Relaxed structures from a DFT study of Si vacancy in CaSi (Cmcm)

They can include metastable forms and reference structures, such as a clean host or a free molecule. Learned potentials proposed many of the starting structures, and made any amorphous part.

A periodic cell (Ca48Si47), relaxed in r2SCAN:
95
Lattice="-9.0873 -10.6957 0 9.0873 -10.6957 0 -9.0873 0 11.703" pbc="T T T"
Ca 0.021 -19.91 0.959
Si -4.547 -16.775 0.968
Si 0.004 -16.775 0.968
Ca 2.266 -14.561 0.97
Ca -2.272 -14.537 0.995
Si -6.805 -11.442 0.971
Si -2.272 -11.36 1.039
Si 2.261 -11.442 0.97
Si 6.816 -11.427 0.952
Ca -4.525 -9.23 1.043
Ca -0.018 -9.23 1.043
Ca 4.523 -9.214 0.959
Si -4.534 -6.101 0.975
Si -0.009 -6.101 0.975
Ca -2.272 -3.858 0.982
Ca 2.278 -3.866 0.97
Si -2.272 -20.657 2.876
Ca -2.272 -17.52 2.914
Si -4.544 -15.318 2.928
Si 0.001 -15.318 2.927
Ca -9.083 -12.179 2.903
Ca -4.509 -12.176 2.932
Ca -0.034 -12.176 2.932
Ca 4.539 -12.179 2.903
Si -6.808 -9.97 2.927
Si 2.265 -9.97 2.927
Ca -6.813 -6.83 2.927
Ca -2.272 -6.836 2.942
Ca 2.269 -6.831 2.927
Si -4.542 -4.616 2.924
Si -0.001 -4.616 2.924
Si -2.272 -9.977 3.005
Si -11.359 -11.411 4.805
Ca -4.542 -19.917 4.852
Si -4.545 -16.785 4.875
Si 0.002 -16.785 4.875
Ca -6.815 -14.563 4.875
Ca -2.272 -14.564 4.876
Si -6.815 -11.439 4.875
Si -2.272 -11.411 4.945
Si 2.272 -11.439 4.875
Ca -9.089 -9.221 4.852
Ca -4.542 -9.221 4.898
Ca -0.002 -9.221 4.898
Si -4.545 -6.089 4.875
Si 0.002 -6.089 4.875
Ca -6.815 -3.867 4.875
Ca -2.272 -3.868 4.874
Si -11.359 -9.977 6.745
Ca -6.813 -17.526 6.824
Ca -2.272 -17.532 6.809
Si -9.086 -15.317 6.823
Si -4.542 -15.312 6.826
Ca -9.122 -12.176 6.818
Ca -4.548 -12.179 6.848
Ca 0.004 -12.179 6.848
Si -6.822 -9.97 6.823
Si 2.279 -9.97 6.823
Ca -6.818 -6.831 6.824
Ca -2.272 -6.825 6.836
Si -9.088 -4.616 6.826
Si -4.544 -4.622 6.823
Ca -4.509 -1.48 6.819
Si -2.272 -9.961 6.875
Si -11.359 -11.358 8.712
Ca -13.613 -9.23 8.707
Ca -9.105 -9.23 8.707
Si -9.083 -16.775 8.783
Si -4.534 -16.797 8.775
Ca -6.822 -14.561 8.78
Ca -2.272 -14.554 8.769
Ca -11.359 -14.537 8.755
Si -6.826 -11.442 8.78
Si -2.272 -11.427 8.799
Ca -4.564 -9.214 8.791
Ca 0.021 -9.214 8.791
Si -9.096 -6.101 8.775
Si -4.547 -6.079 8.783
Ca -6.809 -3.866 8.78
Si -6.805 -0.746 8.78
Ca -11.359 -17.513 10.727
Ca -6.792 -17.54 10.727
Si -9.089 -15.297 10.727
Si -4.54 -15.319 10.727
Ca -4.556 -12.179 10.727
Ca -13.535 -12.128 10.727
Ca -9.183 -12.128 10.727
Si -15.827 -9.96 10.727
Si -6.891 -9.96 10.727
Si -2.272 -9.955 10.727
Ca -11.359 -6.759 10.726
Ca -6.838 -6.844 10.727
Si -9.09 -4.624 10.727
Si -4.542 -4.601 10.727
Ca -9.075 -1.483 10.727

A periodic cell (Ca48Si47), relaxed in r2SCAN:
95
Lattice="-9.0873 -10.6957 0 9.0873 -10.6957 0 -9.0873 0 11.703" pbc="T T T"
Si -4.565 -12.805 0.72
Ca 0.036 -19.898 0.924
Ca 2.229 -14.562 0.946
Si -6.615 -11.501 0.892
Si 2.194 -11.467 0.936
Si 6.877 -11.45 0.908
Si -0.01 -16.79 0.96
Ca -2.4 -14.648 1.044
Ca -0.093 -9.26 1.003
Ca 4.516 -9.232 0.967
Si -4.538 -6.08 0.955
Si 0.005 -6.132 0.968
Ca 2.39 -3.97 1.03
Ca -2.231 -3.862 0.954
Si -4.555 -16.881 1.117
Si -2.452 -11.541 1.091
Ca -4.522 -9.212 1.086
Si -2.244 -20.685 2.824
Ca -9.008 -12.206 2.85
Ca -2.289 -17.564 2.936
Si -0.006 -15.335 2.923
Ca -0.077 -12.228 2.927
Ca 4.546 -12.185 2.852
Si -6.77 -10.012 2.894
Si 2.228 -10.011 2.889
Ca 2.287 -6.882 2.946
Ca -6.808 -6.831 2.889
Ca -2.274 -6.837 2.906
Si -4.539 -4.609 2.872
Si 0.011 -4.641 2.916
Si -2.304 -10.047 2.998
Si -4.547 -15.439 3.076
Ca -4.496 -12.287 3.342
Si -11.31 -11.426 4.734
Ca -4.542 -19.935 4.759
Si 2.262 -11.46 4.832
Ca -9.047 -9.225 4.788
Si -4.544 -6.071 4.795
Ca -6.806 -3.876 4.847
Ca -2.267 -3.872 4.847
Si 0.029 -16.79 4.87
Ca -6.815 -14.621 4.899
Ca -2.254 -14.62 4.918
Si -6.819 -11.435 4.895
Ca -4.538 -9.215 4.906
Ca -0.025 -9.238 4.854
Si -0.015 -6.113 4.859
Si -4.54 -16.869 5.004
Si -2.232 -11.431 4.998
Si -11.331 -9.957 6.63
Ca -9.053 -12.223 6.716
Si 2.253 -9.946 6.741
Si -4.537 -4.656 6.742
Ca -4.491 -1.474 6.704
Ca -6.851 -17.516 6.834
Ca -2.226 -17.522 6.827
Si -9.112 -15.345 6.811
Si -4.538 -15.302 6.845
Ca 0.045 -12.189 6.845
Si -6.824 -9.966 6.824
Ca -6.775 -6.827 6.824
Ca -2.307 -6.828 6.83
Si -9.04 -4.62 6.837
Ca -4.539 -12.168 6.901
Si -2.262 -9.958 6.883
Ca -13.647 -9.009 8.442
Si -11.197 -11.454 8.45
Ca -11.425 -14.54 8.701
Ca -9.13 -9.233 8.686
Si -4.546 -6.037 8.725
Si -6.739 -0.681 8.707
Si -9.108 -16.787 8.784
Si -4.536 -16.724 8.781
Ca -6.86 -14.561 8.785
Ca -2.227 -14.552 8.78
Si -6.828 -11.44 8.771
Si -2.234 -11.429 8.796
Ca -4.563 -9.198 8.772
Ca 0.02 -9.197 8.776
Si -9.06 -6.11 8.776
Ca -6.691 -3.848 8.778
Ca -13.255 -11.372 10.272
Ca -11.468 -17.506 10.728
Ca -6.797 -17.517 10.717
Si -9.194 -15.297 10.719
Si -4.536 -15.292 10.73
Ca -9.251 -12.169 10.681
Ca -4.554 -12.171 10.716
Si -6.935 -9.971 10.709
Si -2.263 -9.958 10.709
Si -15.821 -9.891 10.671
Ca -11.359 -6.768 10.707
Ca -6.743 -6.85 10.731
Si -8.983 -4.634 10.723
Ca -8.985 -1.503 10.694

A periodic cell (Ca48Si47), relaxed in r2SCAN:
95
Lattice="-9.0873 -10.6957 0 9.0873 -10.6957 0 -9.0873 0 11.703" pbc="T T T"
Si -2.136 -6.973 0.588
Si 0.065 -16.753 0.937
Ca 2.301 -14.515 0.939
Ca 0.038 -19.873 0.971
Si -4.594 -16.767 0.96
Ca -2.29 -14.527 0.985
Si -6.789 -11.414 0.977
Si 2.274 -11.403 0.959
Si 6.833 -11.424 0.969
Ca -4.306 -9.168 0.99
Ca -0.164 -9.169 1.025
Ca 4.518 -9.189 0.952
Si -4.362 -6.066 0.957
Ca -2.227 -3.895 0.979
Ca 2.24 -3.833 1.044
Si -2.262 -11.457 1.095
Si -0.046 -5.959 1.087
Si -2.261 -20.632 2.883
Ca -2.265 -17.494 2.866
Si -4.559 -15.305 2.915
Si 0.021 -15.295 2.856
Ca -9.079 -12.154 2.923
Ca -4.5 -12.174 2.927
Ca -0.015 -12.174 2.913
Ca 4.562 -12.153 2.905
Si -6.757 -9.938 2.914
Si 2.247 -9.946 2.917
Ca -6.728 -6.816 2.887
Si -4.514 -4.592 2.93
Ca 2.211 -6.814 2.951
Si -2.254 -10.029 3.058
Si 0.007 -4.591 3.052
Ca -2.213 -6.858 3.292
Ca -4.56 -19.892 4.834
Si -4.564 -16.766 4.847
Si 0.053 -16.747 4.759
Ca -2.255 -14.548 4.821
Si -11.353 -11.36 4.833
Si -6.789 -11.446 4.839
Si 2.274 -11.444 4.841
Ca -9.049 -9.196 4.838
Ca -6.795 -3.849 4.834
Ca -6.813 -14.537 4.898
Ca -4.506 -9.23 4.907
Ca -0.005 -9.235 4.918
Si -4.539 -6.035 4.922
Ca -2.268 -3.814 4.906
Si -2.259 -11.457 4.973
Si 0.021 -6.017 5.016
Ca -2.228 -17.462 6.617
Si -9.055 -4.648 6.718
Ca -6.826 -17.498 6.834
Si -4.532 -15.309 6.805
Ca -0.006 -12.21 6.846
Ca -9.128 -12.12 6.841
Si -6.734 -10.008 6.774
Si 2.218 -9.995 6.783
Si -11.356 -9.859 6.769
Ca -6.796 -6.817 6.774
Ca -4.492 -1.431 6.831
Si -9.094 -15.252 6.918
Ca -4.502 -12.206 6.865
Si -2.256 -9.974 6.88
Ca -2.271 -6.79 6.911
Si -4.547 -4.564 6.861
Ca -13.845 -9.252 8.584
Ca -8.85 -9.24 8.551
Si -9.074 -6.134 8.601
Si -4.527 -16.798 8.73
Ca -6.869 -3.882 8.725
Si -9.076 -16.736 8.82
Ca -2.188 -14.714 8.8
Ca -11.383 -14.487 8.818
Ca -6.802 -14.541 8.802
Si -2.245 -11.45 8.819
Si -6.778 -11.442 8.783
Ca -4.548 -9.206 8.797
Ca 0.018 -9.194 8.786
Si -4.556 -6.053 8.798
Si -6.829 -0.767 8.778
Si -11.358 -11.048 8.855
Ca -11.329 -7.748 9.707
Ca -11.368 -17.495 10.737
Ca -6.739 -17.528 10.725
Si -9.106 -15.264 10.731
Si -4.527 -15.292 10.693
Ca -4.505 -12.195 10.727
Ca -13.562 -12.107 10.738
Ca -9.168 -12.076 10.734
Si -2.256 -9.951 10.736
Si -15.831 -9.948 10.73
Si -6.874 -9.924 10.725
Ca -6.981 -6.775 10.723
Si -4.644 -4.572 10.73
Ca -9.061 -1.383 10.748

A periodic cell (Ca48Si47), relaxed in r2SCAN:
95
Lattice="-9.0873 -10.6957 0 9.0873 -10.6957 0 -9.0873 0 11.703" pbc="T T T"
Ca 0.076 -19.88 0.931
Si -4.552 -16.764 0.925
Si -6.726 -11.4 0.931
Si 6.865 -11.389 0.925
Ca 4.543 -9.204 0.929
Ca 2.291 -3.854 0.938
Si -0.056 -16.712 1.012
Ca -2.294 -14.512 0.992
Ca 2.282 -14.495 1.039
Si 2.27 -11.394 0.955
Ca -0.022 -9.221 1.036
Si -0.031 -6.106 0.965
Ca -2.296 -3.841 1.004
Si -2.216 -11.382 1.069
Si -4.591 -5.995 1.112
Ca -4.45 -9.183 1.226
Si -2.222 -20.634 2.837
Ca -9.016 -12.18 2.841
Ca 4.566 -12.174 2.845
Ca -2.28 -17.509 2.909
Si -4.544 -15.354 2.881
Ca -4.481 -12.183 2.925
Ca -0.018 -12.18 2.937
Si -6.786 -9.959 2.923
Si 2.272 -9.957 2.907
Ca 2.281 -6.832 2.91
Si 0.023 -4.634 2.921
Si -0.02 -15.29 2.969
Si -2.223 -9.981 3.026
Ca -6.808 -6.792 2.959
Ca -2.285 -6.795 2.97
Si -4.531 -4.539 3.056
Si -11.297 -11.447 4.706
Ca -4.508 -19.944 4.767
Si -4.537 -16.776 4.832
Si 2.283 -11.465 4.819
Ca -9.041 -9.215 4.811
Si -0.018 -16.778 4.892
Ca -6.756 -14.586 4.874
Ca -2.308 -14.563 4.896
Si -6.77 -11.427 4.853
Ca -4.518 -9.218 4.916
Ca 0.025 -9.209 4.889
Si -4.545 -6.082 4.912
Si 0.047 -6.105 4.886
Ca -6.824 -3.873 4.916
Ca -2.228 -3.872 4.896
Si -2.243 -11.402 4.954
Si -11.229 -10.061 6.634
Si 2.272 -10.005 6.734
Ca -4.472 -1.628 6.67
Ca -2.304 -17.538 6.769
Si -4.529 -15.361 6.79
Si -9.044 -15.319 6.807
Ca -9.024 -12.232 6.751
Ca -4.524 -12.192 6.825
Ca 0.011 -12.191 6.847
Si -6.799 -9.97 6.813
Ca -6.843 -6.834 6.849
Ca -2.241 -6.821 6.848
Si -4.537 -4.669 6.849
Ca -6.687 -17.547 6.914
Si -2.245 -9.953 6.877
Si -9.106 -4.624 6.855
Ca -13.481 -9.665 8.3
Si -11.252 -11.554 8.547
Ca -11.345 -14.557 8.734
Ca -9.141 -9.258 8.684
Si -6.767 -0.763 8.727
Si -9.042 -16.728 8.785
Ca -2.377 -14.571 8.8
Ca -6.723 -14.546 8.79
Si -6.797 -11.431 8.765
Si -2.241 -11.417 8.791
Ca -4.546 -9.217 8.787
Ca 0.094 -9.177 8.768
Si -9.201 -6.121 8.794
Si -4.554 -6.091 8.8
Ca -6.811 -3.864 8.789
Si -14.009 -8.266 10.416
Ca -11.339 -17.495 10.719
Si -9.13 -15.228 10.747
Ca -9.176 -12.129 10.708
Ca -13.434 -11.995 10.711
Si -15.763 -9.856 10.662
Si -6.906 -9.941 10.701
Si -2.236 -9.931 10.701
Ca -6.862 -6.838 10.713
Si -9.113 -4.622 10.729
Si -4.539 -4.588 10.71
Ca -9.036 -1.458 10.698
Ca -4.538 -12.16 10.754
Ca -11.571 -6.745 10.753
Ca -6.935 -17.273 10.852
Si -4.57 -15.19 10.905
